Relaxed surfaces of RhCu4 (R-3m)

Miller indices refer to the conventional cell with roughly a = 2.6 Å, c = 31.2 Å. A slab's termination, or an adsorbate's site, needn't be the most stable one. Unless it was free, the lattice is the bulk crystal's, which may come from another functional.

A (0001) slab (4 Cu and 1 Rh atoms), relaxed in RPBE:
5
Lattice="2.6465 0 0 -1.3233 2.292 0 0 0 22.8899" pbc="T T F"
Cu 0 0 7.194
Cu 1.323 0.764 9.257
Rh 0 1.528 11.445
Cu 0 0 13.633
Cu 1.323 0.764 15.696

A (0001) slab with O added as an adsorbate (16 Cu, 1 O and 4 Rh atoms), relaxed in RPBE with the first 12 atoms held:
21
Lattice="5.293 0 0 -2.6465 4.5839 0 0 0 22.8899" pbc="T T F"
Cu 0 0 5.944
Cu 2.647 0 5.944
Cu -1.323 2.292 5.944
Cu 1.323 2.292 5.944
Cu 1.323 0.764 8.007
Cu 3.97 0.764 8.007
Cu 0 3.056 8.007
Cu 2.647 3.056 8.007
Rh 0 1.528 10.195
Rh 2.647 1.528 10.195
Rh -1.323 3.82 10.195
Rh 1.323 3.82 10.195
Cu -1.323 2.297 12.359
Cu 1.323 2.292 12.433
Cu -2.642 4.582 12.359
Cu -0.004 4.582 12.359
Cu 3.97 0.764 14.329
Cu 1.323 0.823 14.506
Cu 0.051 3.026 14.506
Cu 2.595 3.026 14.506
O -1.323 3.82 15.546

A (0001) slab with O added as an adsorbate (16 Cu, 1 O and 4 Rh atoms), relaxed in RPBE with the first 12 atoms held:
21
Lattice="5.293 0 0 -2.6465 4.5839 0 0 0 22.8899" pbc="T T F"
Cu 0 0 5.944
Cu 2.647 0 5.944
Cu -1.323 2.292 5.944
Cu 1.323 2.292 5.944
Cu 1.323 0.764 8.007
Cu 3.97 0.764 8.007
Cu 0 3.056 8.007
Cu 2.647 3.056 8.007
Rh 0 1.528 10.195
Rh 2.647 1.528 10.195
Rh -1.323 3.82 10.195
Rh 1.323 3.82 10.195
Cu 0 0.021 12.381
Cu 2.647 0 12.357
Cu -1.305 2.281 12.381
Cu 1.305 2.281 12.381
Cu 2.647 3.056 14.346
Cu 1.277 0.79 14.513
Cu 4.016 0.79 14.513
Cu 0 3.003 14.513
O 2.647 0 15.577

A (0001) slab with OH added as an adsorbate (16 Cu, 1 H, 1 O and 4 Rh atoms), relaxed in RPBE with the first 12 atoms held:
22
Lattice="5.293 0 0 -2.6465 4.5839 0 0 0 22.8899" pbc="T T F"
Cu 0 0 5.944
Cu 2.647 0 5.944
Cu -1.323 2.292 5.944
Cu 1.323 2.292 5.944
Cu 1.323 0.764 8.007
Cu 3.97 0.764 8.007
Cu 0 3.056 8.007
Cu 2.647 3.056 8.007
Rh 0 1.528 10.195
Rh 2.647 1.528 10.195
Rh -1.323 3.82 10.195
Rh 1.323 3.82 10.195
Cu 0 0.016 12.367
Cu 2.647 0 12.427
Cu -1.309 2.284 12.367
Cu 1.309 2.283 12.367
Cu 2.646 3.056 14.323
Cu 1.373 0.735 14.474
Cu 3.921 0.735 14.474
Cu 0.001 3.113 14.474
O 0 1.527 15.817
H -0.001 1.528 16.787

A (0001) slab with OH added as an adsorbate (16 Cu, 1 H, 1 O and 4 Rh atoms), relaxed in RPBE with the first 12 atoms held:
22
Lattice="5.293 0 0 -2.6465 4.5839 0 0 0 22.8899" pbc="T T F"
Cu 0 0 5.944
Cu 2.647 0 5.944
Cu -1.323 2.292 5.944
Cu 1.323 2.292 5.944
Cu 1.323 0.764 8.007
Cu 3.97 0.764 8.007
Cu 0 3.056 8.007
Cu 2.647 3.056 8.007
Rh 0 1.528 10.195
Rh 2.647 1.528 10.195
Rh -1.323 3.82 10.195
Rh 1.323 3.82 10.195
Cu 0 0 12.372
Cu 2.647 0.018 12.383
Cu 1.339 2.283 12.383
Cu 3.954 2.283 12.383
Cu 0 3.056 14.342
Cu 1.361 0.786 14.47
Cu 3.932 0.786 14.47
Cu 2.647 3.013 14.47
O 0 0 15.85
H 0 0 16.821
